Relaxed crystal structures

Cr3PtN (P-1), relaxed in r2SCAN:
{"group": "P-1", "cell": {"a": 4.796, "b": 4.843, "c": 17.983, "alpha": 90.27, "beta": 90.13, "gamma": 119.6}, "sites": [["Cr", "2i", 0.0018, 0.1739, 0.1866], ["Cr", "2i", 0.0023, 0.8393, 0.5676], ["Cr", "2i", 0.0302, 0.1661, 0.6847], ["Cr", "2i", 0.3082, 0.5032, 0.3071], ["Cr", "2i", 0.315, 0.84, 0.1829], ["Cr", "2i", 0.3342, 0.4991, 0.8139], ["Cr", "2i", 0.3345, 0.8332, 0.4328], ["Cr", "2i", 0.3497, 0.5033, 0.5627], ["Cr", "2i", 0.3654, 0.8311, 0.6897], ["Pt", "2i", 0.0105, 0.1667, 0.9331], ["Pt", "2i", 0.3241, 0.499, 0.0683], ["Pt", "2i", 0.3407, 0.8305, 0.9324], ["N", "2i", 0.0216, 0.5034, 0.6251], ["N", "2i", 0.3322, 0.1662, 0.4999], ["N", "2i", 0.3452, 0.1613, 0.7527]]}
